Relaxed structures from a DFT study of the aqueous oxidation of the Si-Si bond of Si(OSiH3)2(SiH3)-SiH3 (a cluster model of silicon under its native oxide) by H2O2; 3 further explicit waters, multistep oxidation

They can include metastable forms and fragments. Learned potentials proposed many of the starting structures.

The reactants' complex (20 H, 7 O and 5 Si atoms, singlet), relaxed in B3LYP-D4 in a continuum of water:
32
pbc="F F F"
Si 1.242 0.309 -3.125
O 1.502 0.325 -1.501
Si 1.612 -0.386 -0.032
Si 0.997 -2.664 -0.104
O 0.574 0.457 0.959
Si 0.186 0.57 2.571
Si 3.809 -0.069 0.752
O -2.15 -0.107 -2.001
O -1.52 -1.132 -1.204
O -1.202 2.018 -0.59
O -2.994 -0.969 1.034
O -3.378 1.741 1.081
H 0.342 1.43 -3.475
H 2.544 0.491 -3.811
H 0.644 -0.98 -3.542
H 2.055 -3.463 0.576
H 0.896 -3.146 -1.505
H -0.284 -2.912 0.603
H -0.844 1.62 2.705
H -0.329 -0.732 3.052
H 1.401 0.937 3.337
H 4.164 1.376 0.783
H 3.959 -0.622 2.125
H 4.765 -0.775 -0.143
H -1.795 0.727 -1.598
H -3.858 -1.402 0.957
H -0.467 1.597 -0.099
H -0.831 2.816 -0.998
H -2.077 -1.134 -0.375
H -3.195 -0.001 1.105
H -2.611 1.977 0.509
H -3.159 2.107 1.952

The products' complex (20 H, 7 O and 5 Si atoms, singlet), relaxed in B3LYP-D4 in a continuum of water:
32
pbc="F F F"
Si -0.934 2.722 -1.584
O 0.111 1.991 -0.546
Si 1.081 0.863 0.095
Si 3.173 1.779 0.585
O 0.338 0.286 1.439
Si 0.633 -0.435 2.903
Si 1.623 -0.812 -2.494
O -0.639 -2.673 -0.349
O 1.219 -0.404 -0.939
O -2.404 -2.428 1.763
O -2.606 0.219 0.949
O -2.389 -0.901 -1.576
H -2.165 3.091 -0.849
H -0.288 3.938 -2.128
H -1.267 1.794 -2.692
H 3.021 2.927 1.516
H 3.811 2.251 -0.671
H 4.045 0.755 1.216
H -0.574 -0.254 3.737
H 1.804 0.218 3.536
H 0.909 -1.875 2.702
H 1.887 -2.267 -2.518
H 0.498 -0.48 -3.398
H 2.834 -0.061 -2.901
H 0.081 -2.033 -0.223
H -2.557 -1.464 1.608
H -2.167 -2.507 2.699
H -1.736 -1.573 -1.264
H -1.687 0.455 1.164
H -2.563 -0.069 0.005
H -1.933 -0.407 -2.274
H -1.159 -2.648 0.489

An intermediate (20 H, 7 O and 5 Si atoms, singlet), relaxed in B3LYP-D4 in a continuum of water:
32
pbc="F F F"
Si 3.652 0.331 0.962
O 2.078 0.505 0.599
Si 0.715 0.048 -0.419
Si 1.944 0.032 -2.431
O -0.077 1.531 -0.078
Si 0.642 2.958 0.374
Si 0.324 -1.848 0.933
O -1.189 0.519 -2.398
O -0.858 -0.456 -1.369
O -2.462 1.207 1.338
O -3.618 -2.966 0.778
O -3.109 -0.659 -0.303
H 4.132 -1.053 0.703
H 4.493 1.265 0.164
H 3.862 0.635 2.402
H 1.387 -0.841 -3.501
H 3.339 -0.437 -2.173
H 2.079 1.404 -3.002
H -0.385 4.006 0.156
H 1.021 2.964 1.806
H 1.824 3.261 -0.466
H -0.104 -1.394 2.288
H -0.687 -2.835 0.461
H 1.606 -2.586 1.111
H -1.212 1.349 -1.881
H -2.16 -0.665 -0.764
H -1.599 1.348 0.883
H -2.233 0.899 2.229
H -2.825 -3.527 0.755
H -4.293 -3.463 0.289
H -2.991 0.033 0.438
H -3.294 -1.566 0.115
